Relaxed structures: P63mc AlN(11-20) on Immm Na2PtO2(001)

3 cells of AlN(11-20) on 6 of Na2PtO2(001), with [1-100] along [110]; the film is strained by +4.5% and +2.0% in the plane and −1.4% along its normal. The learned potential PET-MAD placed the film on the substrate, for up to three pairs of terminations. DFT then relaxed up to 6 Å on each side of the interface, with the rest of the substrate held and the rest of the film rigid, and the same atoms of each slab alone.

The interface (72 Al, 72 N, 48 Na, 48 O and 24 Pt atoms), relaxed in r2SCAN+rVV10:
264
Lattice="3.1359 4.5388 0 -12.5437 9.0776 0 0 0 50.4" pbc="T T F"
Na -0.001 0.01 7.376
Na -6.273 4.548 7.376
Na -3.137 4.549 7.376
Na -0.001 4.548 7.376
Na -9.409 9.087 7.376
Na -6.273 9.087 7.376
O -3.131 2.278 7.546
O 0.005 2.278 7.546
O -9.403 6.817 7.546
O -6.267 6.817 7.546
O -3.131 6.817 7.546
O -9.403 11.356 7.546
Pt -1.564 2.269 8.846
Pt -7.836 6.807 8.846
Pt -4.7 6.807 8.846
Pt -1.564 6.808 8.846
Pt -10.972 11.346 8.846
Pt -7.836 11.346 8.846
O -3.131 2.271 10.178
O 0.005 2.271 10.178
O -9.403 6.81 10.178
O -6.267 6.81 10.178
O -3.131 6.81 10.178
O -9.403 11.349 10.178
Na -3.139 4.54 10.564
Na -0.003 4.54 10.564
Na 3.133 4.54 10.564
Na -9.411 9.079 10.564
Na -6.275 9.079 10.564
Na -3.139 9.079 10.564
Na -1.562 2.269 11.912
Na -7.834 6.808 11.912
Na -4.698 6.808 11.912
Na -1.562 6.808 11.912
Na -10.97 11.346 11.912
Na -7.834 11.346 11.912
O -4.704 4.539 12.266
O -1.568 4.539 12.266
O 1.568 4.539 12.266
O -10.976 9.078 12.266
O -7.84 9.078 12.266
O -4.704 9.078 12.266
Pt 0 0 13.591
Pt -6.272 4.539 13.591
Pt -3.136 4.539 13.591
Pt 0 4.539 13.591
Pt -9.408 9.078 13.591
Pt -6.272 9.078 13.591
O -4.704 4.539 14.915
O -1.568 4.539 14.915
O 1.568 4.539 14.915
O -10.976 9.078 14.915
O -7.84 9.078 14.915
O -4.704 9.078 14.915
Na -1.568 2.269 15.237
Na 1.568 2.269 15.237
Na -7.84 6.808 15.237
Na -4.704 6.808 15.237
Na -1.568 6.808 15.237
Na -7.84 11.347 15.237
Na 0 0 16.62
Na -6.272 4.539 16.62
Na -3.136 4.539 16.62
Na 0 4.539 16.62
Na -9.408 9.078 16.62
Na -6.272 9.078 16.62
O -3.136 2.269 16.942
O 0 2.269 16.942
O -9.408 6.808 16.942
O -6.272 6.808 16.942
O -3.136 6.808 16.942
O -9.408 11.347 16.942
Pt -1.568 2.269 18.266
Pt 1.568 2.269 18.266
Pt -7.84 6.808 18.266
Pt -4.704 6.808 18.266
Pt -1.568 6.808 18.266
Pt -7.84 11.347 18.266
O 0.001 2.224 19.602
O -6.277 6.843 19.566
O -3.133 6.791 19.563
O 0.011 6.751 19.579
O -9.419 6.866 19.587
O -9.406 11.368 19.605
Na -3.069 4.502 19.84
Na -6.285 4.551 19.816
Na 0.022 4.491 19.943
Na -6.338 9.127 19.865
Na -9.411 9.11 19.976
Na -9.403 13.601 20.043
Na -4.699 6.822 21.238
Na -1.613 6.767 21.246
Na -1.624 2.207 21.329
Na -7.785 6.87 21.307
Na -10.97 11.329 21.261
O -4.631 4.501 21.394
O -4.79 9.16 21.432
Na -7.778 11.393 21.396
O -1.448 4.454 21.66
O -7.948 9.16 21.727
O 1.575 4.462 21.902
O -11.005 9.118 21.931
Pt -6.259 4.557 22.68
Pt -3.19 4.315 22.816
Pt -6.215 9.287 22.88
Pt -0.072 4.266 23.122
Pt -9.36 9.21 23.173
Pt -9.428 13.506 23.251
O -4.785 4.252 23.957
O -4.57 9.372 24.001
Na -11.063 11.203 24.12
O -1.794 3.969 24.272
Na -1.454 6.539 24.265
Na -4.758 7.082 24.343
O -7.626 9.452 24.36
Na -1.566 1.802 24.52
Na -8.148 6.973 24.544
O 1.452 4.218 24.557
O -10.946 9.127 24.558
Na -8.03 11.566 24.919
Al -1.722 3.844 26.249
N -0.369 2.585 26.32
Al 1.238 3.496 26.321
Al -7.373 9.2 26.283
Al -10.317 9.521 26.32
N -9.909 11.342 26.316
N -1.454 5.651 26.388
N -8.948 8.28 26.367
N -5.803 8.275 26.401
N -4.581 5.553 26.467
Al -3.028 6.387 26.755
Al -6.025 6.55 26.757
Al -0.397 1.342 27.735
N -2.957 3.26 27.72
N -7.304 10.577 27.716
Al -4.58 4.287 27.828
N 1.199 4.746 27.767
Al -0.321 5.938 27.802
Al -8.927 7.202 27.828
Al -4.695 8.787 27.827
N -11.473 9.133 27.771
Al -8.851 11.786 27.774
N -7.333 6.068 27.919
N -3.035 7.776 27.928
N -0.398 2.429 29.343
Al -1.943 3.595 29.32
Al 1.15 3.558 29.321
N -1.441 5.47 29.35
Al -7.308 9.509 29.326
Al -10.409 9.557 29.321
N -9.869 11.425 29.349
N -4.591 5.438 29.403
N -8.854 8.381 29.359
N -5.713 8.373 29.396
Al -6.218 6.526 29.455
Al -3.039 6.575 29.456
Al -0.434 1.272 30.866
N -3.035 3.149 30.855
Al -4.609 4.281 30.903
N 1.153 4.677 30.877
Al -0.409 5.819 30.892
N -7.28 6.132 30.93
Al -8.851 7.289 30.897
N -3.039 7.719 30.931
Al -4.643 8.822 30.9
N -11.434 9.168 30.879
N -7.251 10.684 30.859
Al -8.821 11.843 30.871
N -0.434 2.395 32.42
Al -2.012 3.532 32.418
Al 1.117 3.523 32.42
N -4.615 5.421 32.42
N -1.497 5.394 32.418
Al -3.064 6.549 32.42
Al -6.194 6.558 32.418
N -8.797 8.447 32.42
N -5.678 8.42 32.418
Al -10.375 9.584 32.418
Al -7.245 9.575 32.42
N -9.859 11.446 32.418
Al -0.45 1.254 33.95
N -3.065 3.125 33.948
Al -4.632 4.28 33.95
N 1.134 4.664 33.949
Al -0.444 5.802 33.948
N -7.246 6.151 33.948
Al -8.813 7.306 33.95
N -3.047 7.69 33.949
Al -4.626 8.827 33.948
N -11.427 9.177 33.948
N -7.229 10.716 33.949
Al -8.807 11.853 33.948
N -0.434 2.395 35.479
Al -2.012 3.532 35.478
Al 1.117 3.523 35.479
N -4.615 5.421 35.479
N -1.497 5.394 35.478
Al -3.064 6.549 35.479
Al -6.194 6.558 35.478
N -8.797 8.447 35.479
N -5.678 8.42 35.478
Al -10.375 9.584 35.478
Al -7.245 9.575 35.479
N -9.859 11.446 35.478
Al -0.45 1.254 37.009
N -3.065 3.125 37.008
Al -4.632 4.28 37.009
N 1.134 4.664 37.009
Al -0.444 5.802 37.008
N -7.246 6.151 37.008
Al -8.813 7.306 37.009
N -3.047 7.69 37.009
Al -4.626 8.827 37.008
N -11.427 9.177 37.008
N -7.229 10.716 37.009
Al -8.807 11.853 37.008
N -0.434 2.397 38.537
Al -2.011 3.534 38.533
Al 1.115 3.523 38.536
N -4.615 5.423 38.537
N -1.502 5.395 38.536
Al -3.066 6.549 38.536
Al -6.192 6.56 38.533
N -8.797 8.449 38.537
N -5.683 8.421 38.536
Al -10.373 9.585 38.533
Al -7.247 9.575 38.536
N -9.864 11.447 38.536
Al -0.455 1.252 40.044
Al -4.636 4.278 40.044
Al -0.446 5.807 40.043
Al -8.818 7.304 40.044
Al -4.627 8.833 40.043
Al -8.809 11.859 40.043
N -3.059 3.132 40.061
N 1.129 4.658 40.063
N -7.24 6.158 40.061
N -3.053 7.684 40.063
N -11.421 9.184 40.061
N -7.234 10.71 40.063
N -0.443 2.404 41.616
Al 1.093 3.524 41.648
Al -2.015 3.551 41.643
N -4.624 5.43 41.616
N -1.519 5.402 41.611
Al -6.196 6.577 41.643
Al -3.088 6.55 41.648
N -5.7 8.428 41.611
N -8.805 8.456 41.616
Al -10.377 9.603 41.643
Al -7.269 9.576 41.648
N -9.881 11.454 41.611
Al -0.474 1.04 42.899
Al -4.655 4.066 42.899
Al -0.263 5.901 42.896
Al -8.836 7.092 42.899
Al -4.444 8.927 42.896
Al -8.625 11.953 42.896
N -3.138 3.135 43.054
N 1.084 4.738 43.056
N -7.319 6.161 43.054
N -3.097 7.764 43.056
N -11.501 9.187 43.054
N -7.278 10.79 43.056

The strained slab of P63mc AlN(11-20) alone (72 Al and 72 N atoms), relaxed in r2SCAN+rVV10:
144
Lattice="3.1359 4.5388 0 -12.5437 9.0776 0 0 0 30.24" pbc="T T F"
N -0.479 2.463 6.766
N -1.567 5.399 6.767
N -4.661 5.489 6.767
N -5.748 8.425 6.767
N -8.842 8.515 6.766
N -9.93 11.451 6.767
Al 1.097 3.31 6.926
Al -1.833 3.625 6.927
Al -3.085 6.336 6.926
Al -6.014 6.651 6.927
Al -7.266 9.362 6.926
Al -10.195 9.676 6.927
Al -0.474 1.254 8.181
N -3.086 3.13 8.221
Al -4.655 4.279 8.181
N 1.125 4.671 8.217
Al -0.448 5.817 8.185
N -7.267 6.156 8.221
Al -8.836 7.305 8.181
N -3.056 7.697 8.217
Al -4.629 8.843 8.185
N -11.449 9.182 8.221
N -7.237 10.723 8.217
Al -8.811 11.869 8.185
N -0.438 2.388 9.769
Al -2.015 3.535 9.782
Al 1.114 3.519 9.783
N -4.62 5.413 9.769
N -1.492 5.397 9.769
Al -3.068 6.545 9.783
Al -6.196 6.561 9.782
N -8.801 8.439 9.769
N -5.674 8.423 9.769
Al -10.377 9.587 9.782
Al -7.249 9.571 9.783
N -9.855 11.449 9.769
Al -0.453 1.253 11.293
N -3.071 3.123 11.298
Al -4.634 4.279 11.293
N 1.133 4.666 11.298
Al -0.445 5.801 11.293
N -7.253 6.149 11.298
Al -8.816 7.305 11.293
N -3.048 7.692 11.298
Al -4.627 8.827 11.293
N -11.434 9.175 11.298
N -7.229 10.718 11.298
Al -8.808 11.852 11.293
N -0.435 2.393 12.826
Al -2.013 3.53 12.825
Al 1.117 3.522 12.826
N -4.616 5.419 12.826
N -1.497 5.392 12.825
Al -3.064 6.548 12.826
Al -6.194 6.556 12.825
N -8.797 8.445 12.826
N -5.679 8.418 12.825
Al -10.376 9.582 12.825
Al -7.245 9.573 12.826
N -9.86 11.444 12.825
Al -0.451 1.252 14.356
N -3.065 3.123 14.355
Al -4.632 4.278 14.356
N 1.133 4.662 14.356
Al -0.445 5.8 14.355
N -7.247 6.149 14.355
Al -8.813 7.304 14.356
N -3.048 7.688 14.356
Al -4.626 8.826 14.355
N -11.428 9.175 14.355
N -7.229 10.714 14.356
Al -8.807 11.851 14.355
N -0.435 2.393 15.886
Al -2.013 3.53 15.884
Al 1.117 3.522 15.886
N -4.616 5.419 15.886
N -1.497 5.392 15.885
Al -3.064 6.548 15.886
Al -6.194 6.556 15.884
N -8.797 8.445 15.886
N -5.679 8.418 15.885
Al -10.376 9.582 15.884
Al -7.245 9.573 15.886
N -9.86 11.444 15.885
Al -0.451 1.252 17.416
N -3.065 3.123 17.414
Al -4.632 4.278 17.416
N 1.133 4.662 17.416
Al -0.445 5.8 17.414
N -7.247 6.149 17.414
Al -8.813 7.304 17.416
N -3.048 7.688 17.416
Al -4.626 8.826 17.414
N -11.428 9.175 17.414
N -7.229 10.714 17.416
Al -8.807 11.851 17.414
N -0.435 2.396 18.943
Al -2.011 3.532 18.94
Al 1.115 3.521 18.942
N -4.616 5.421 18.943
N -1.503 5.393 18.942
Al -3.066 6.547 18.942
Al -6.193 6.558 18.94
N -8.797 8.447 18.943
N -5.684 8.419 18.942
Al -10.374 9.584 18.94
Al -7.248 9.573 18.942
N -9.865 11.445 18.942
Al -0.456 1.25 20.451
N -3.06 3.131 20.467
Al -4.637 4.276 20.451
N 1.128 4.656 20.47
Al -0.447 5.805 20.45
N -7.241 6.156 20.467
Al -8.818 7.302 20.451
N -3.053 7.682 20.47
Al -4.628 8.831 20.45
N -11.422 9.182 20.467
N -7.234 10.708 20.47
Al -8.809 11.857 20.45
N -0.443 2.402 22.023
Al -2.015 3.549 22.049
N -4.624 5.428 22.023
N -1.519 5.4 22.017
Al -6.196 6.575 22.049
N -5.701 8.426 22.017
N -8.806 8.454 22.023
Al -10.378 9.601 22.049
N -9.882 11.452 22.017
Al 1.093 3.522 22.055
Al -3.088 6.548 22.055
Al -7.27 9.574 22.055
Al -0.475 1.039 23.306
Al -4.656 4.064 23.306
Al -0.263 5.899 23.303
Al -8.837 7.09 23.306
Al -4.445 8.925 23.303
Al -8.626 11.951 23.303
N -3.139 3.133 23.461
N 1.084 4.736 23.463
N -7.32 6.159 23.461
N -3.098 7.762 23.463
N -11.501 9.185 23.461
N -7.279 10.788 23.463
